Relaxed structures from a DFT study of a free-standing (101) film of 5 cation layers cut from tetragonal (P42/nmc) Hf0.5Zr0.5O2; indexed on a 3.6 × 3.6 × 5.2 Å cell, Hf and Zr in alternate planes, at +3% biaxial strain, bare

They can include metastable forms, forms that only their symmetry keeps from distorting, and reference structures, such as a clean host or a free molecule. Many lattices were held, and may come from another functional. Learned potentials proposed many of the starting structures, and made any amorphous part.

A bulk crystal (Hf0.5Zr0.5O2), relaxed in r2SCAN+rVV10 with the lattice of the film's plane held:
{"group": "Pm", "cell": {"a": 3.541, "b": 3.687, "c": 5.234, "beta": 93.3}, "sites": [["Hf", "1a", 0.9786, 0, 0.4975], ["O", "1a", 0.4982, 0, 0.6945], ["O", "1a", 0.5063, 0, 0.1928], ["O", "1b", 0.002, 0.5, 0.3108], ["O", "1b", 0.998, 0.5, 0.8024], ["Zr", "1b", 0.5168, 0.5, 0.002]]}

A film (10 Hf, 40 O and 10 Zr atoms), relaxed in r2SCAN+rVV10:
60
Lattice="7.3742 0 0 3.6871 6.486 0 0 0 27.4" pbc="T T F"
O 4.158 6.463 6.976
O 9.161 4.186 7.263
O 3.728 0.187 7.367
O 5.456 3.699 7.396
Hf 7.298 4.659 7.871
Hf 3.598 4.785 7.995
Zr 1.732 1.11 8.053
Zr 5.309 1.619 8.145
O 7.351 2.275 8.487
O 3.445 2.439 8.554
O 9.641 6.261 8.934
O 5.567 5.815 8.964
O 7.676 4.502 9.82
O 3.694 4.485 10.099
O 5.402 1.998 10.208
O 1.692 1.592 10.278
Hf 3.444 2.568 10.73
Hf 7.302 2.69 10.759
Zr 9.164 5.745 10.862
Zr 5.413 5.872 10.991
O 3.679 0.268 11.354
O 7.256 0.169 11.46
O 9.17 3.799 11.681
O 5.908 4.068 11.748
O 7.308 2.31 12.825
O 3.826 2.514 12.76
O 5.527 6.275 13.15
O 9.138 6.07 13.176
Hf 7.274 0.466 13.611
Hf 3.654 0.641 13.65
Zr 5.614 3.666 13.762
Zr 9.364 3.746 13.757
O 3.785 4.698 14.222
O 7.462 4.417 14.297
O 5.449 1.768 14.6
O 2.086 1.92 14.568
O 3.457 0.178 15.665
O 7.487 0.457 15.662
O 9.429 4.021 15.987
O 5.584 4.07 16.049
Hf 7.584 4.841 16.39
Hf 3.798 5.036 16.543
Zr 5.822 1.638 16.648
Zr 1.991 1.606 16.653
O 7.547 2.674 17.103
O 3.901 2.244 17.229
O 9.314 6.203 17.292
O 5.211 6.309 17.601
O 7.347 4.925 18.393
O 3.42 4.491 18.494
O 5.863 1.799 18.85
O 1.916 2.093 18.909
Hf 3.985 2.62 19.241
Hf 7.502 3.156 19.298
Zr 9.377 5.938 19.449
Zr 5.633 6.037 19.551
O 3.785 0.595 19.981
O 5.573 3.999 20.062
O 0.122 0.056 20.22
O 8.739 4.315 20.424

A film (10 Hf, 40 O and 10 Zr atoms), relaxed in r2SCAN+rVV10:
60
Lattice="7.3742 0 0 3.6871 6.486 0 0 0 27.6" pbc="T T F"
O 6.907 6.447 7.017
O 9.284 4.154 7.307
O 7.334 0.167 7.416
O 5.609 3.672 7.446
Hf 3.769 4.637 7.922
Hf 7.473 4.764 8.038
Zr 1.968 1.096 8.103
Zr 5.772 1.587 8.178
O 3.727 2.245 8.546
O 7.617 2.42 8.607
O 5.51 5.797 9.004
O 8.793 6.236 8.965
O 3.389 4.483 9.865
O 7.396 4.472 10.139
O 1.988 1.586 10.328
O 5.679 1.903 10.259
Hf 7.609 2.554 10.788
Hf 3.783 2.663 10.788
Zr 9.259 5.766 10.908
Zr 5.662 5.839 11.033
O 7.415 0.201 11.41
O 3.782 0.171 11.536
O 9.271 3.793 11.709
O 5.235 4.003 11.725
O 7.253 2.414 12.837
O 3.831 2.325 12.853
O 5.541 6.126 13.221
O 9.284 6.137 13.205
Hf 3.728 0.488 13.717
Hf 7.415 0.529 13.688
Zr 9.158 3.694 13.74
Zr 5.493 3.651 13.78
O 7.395 4.639 14.174
O 3.607 4.523 14.278
O 1.858 1.797 14.459
O 5.539 1.787 14.747
O 0.233 0.263 15.759
O 3.582 0.304 15.841
O 5.534 4.272 15.878
O 9.079 3.875 15.992
Hf 3.571 4.819 16.401
Hf 7.352 4.849 16.527
Zr 1.75 1.711 16.588
Zr 5.343 1.468 16.804
O 3.644 2.69 17.137
O 7.195 2.455 17.284
O 9.283 5.993 17.39
O 2.071 0.672 18.155
O 4.392 4.871 18.209
O 7.142 4.847 18.49
O 5.243 1.632 18.941
O 9.092 3.526 19.33
Hf 7.106 2.769 19.392
Hf 3.788 3.364 19.361
Zr 8.837 5.779 19.527
Zr 5.346 6.046 19.805
O 7.878 1.2 20.265
O 5.568 3.806 20.324
O 3.265 5.161 20.363
O 7.263 6.311 20.583

A film (10 Hf, 40 O and 10 Zr atoms), relaxed in r2SCAN+rVV10:
60
Lattice="7.3742 0 0 3.6871 6.486 0 0 0 27.4" pbc="T T F"
O 6.715 6.253 7.016
O 7.31 0.338 7.073
O 9.319 3.959 7.054
O 5.451 3.67 7.51
Hf 7.53 4.624 7.812
Hf 3.587 4.843 7.857
Zr 1.868 1.107 8.024
Zr 5.802 1.579 8.03
O 7.603 2.503 8.529
O 3.738 1.82 8.568
O 9.143 6.013 8.634
O 4.984 5.988 9.052
O 3.174 4.174 9.753
O 7.298 4.708 9.832
O 5.78 1.654 10.119
O 1.847 1.659 10.432
Hf 3.853 2.456 10.62
Hf 7.47 2.796 10.75
Zr 9.289 5.756 10.724
Zr 5.738 5.878 10.944
O 3.893 0.348 11.387
O 5.514 3.879 11.478
O 3.719 6.195 11.509
O 8.775 4.057 11.778
O 6.996 2.132 12.638
O 3.605 2.589 12.673
O 5.742 6.068 13.068
O 9.209 6.134 13.423
Hf 7.527 0.397 13.551
Hf 3.757 0.713 13.643
Zr 5.593 3.68 13.639
Zr 9.423 3.816 13.735
O 3.858 4.738 14.221
O 7.426 4.199 14.297
O 1.829 1.845 14.379
O 5.115 1.981 14.657
O 3.297 0.131 15.563
O 7.354 0.511 15.593
O 9.44 3.966 15.906
O 5.544 4.101 16.151
Hf 7.557 4.837 16.338
Zr 1.91 1.626 16.546
Hf 3.758 5.077 16.516
Zr 5.764 1.702 16.617
O 7.525 2.709 17.074
O 3.796 2.169 17.206
O 9.218 6.216 17.197
O 5.083 6.392 17.564
O 7.277 4.974 18.333
O 3.307 4.486 18.421
O 5.794 1.828 18.781
O 1.831 2.096 18.948
Hf 3.891 2.633 19.195
Hf 7.421 3.205 19.259
Zr 9.284 5.965 19.385
Zr 5.56 6.103 19.505
O 3.734 0.621 19.951
O 5.495 4.04 19.991
O 0.033 0.05 20.166
O 8.642 4.367 20.384

A film (10 Hf, 40 O and 10 Zr atoms), relaxed in r2SCAN+rVV10:
60
Lattice="7.3742 0 0 3.6871 6.486 0 0 0 27.4" pbc="T T F"
O 10.404 6.254 7.02
O 3.62 0.333 7.077
O 5.628 3.955 7.06
O 9.137 3.668 7.51
Hf 3.837 4.621 7.815
Hf 7.272 4.838 7.859
Zr 5.554 1.105 8.029
Zr 2.112 1.573 8.032
O 3.911 2.497 8.531
O 7.423 1.822 8.569
O 5.452 6.01 8.639
O 8.674 5.982 9.051
O 6.862 4.173 9.756
O 3.608 4.701 9.835
O 2.088 1.651 10.122
O 5.532 1.654 10.427
Hf 7.537 2.453 10.621
Zr 5.599 5.752 10.728
Hf 3.78 2.79 10.75
Zr 9.421 5.872 10.944
O 0.2 0.342 11.385
O 9.197 3.874 11.482
O 7.405 6.198 11.506
O 5.091 4.049 11.777
O 3.31 2.132 12.642
O 7.288 2.579 12.675
O 9.425 6.065 13.07
O 5.52 6.13 13.413
Hf 3.836 0.393 13.55
Hf 7.441 0.705 13.642
Zr 9.277 3.676 13.643
Zr 5.732 3.807 13.734
O 7.539 4.732 14.218
O 3.738 4.203 14.293
O 5.511 1.839 14.383
O 1.43 1.972 14.655
O 6.986 0.13 15.566
O 3.662 0.5 15.594
O 5.749 3.961 15.907
O 9.229 4.099 16.137
Hf 3.866 4.831 16.336
Zr 5.595 1.621 16.549
Hf 7.443 5.069 16.514
Zr 2.072 1.691 16.616
O 3.829 2.701 17.069
O 7.483 2.173 17.203
O 5.527 6.208 17.199
O 8.769 6.384 17.563
O 3.582 4.964 18.331
O 6.998 4.485 18.424
O 2.102 1.82 18.781
O 5.516 2.097 18.934
Hf 7.574 2.627 19.193
Hf 3.731 3.196 19.256
Zr 5.594 5.959 19.383
Zr 9.241 6.089 19.505
O 7.412 0.613 19.945
O 9.179 4.03 19.994
O 3.717 0.048 20.166
O 4.953 4.359 20.38
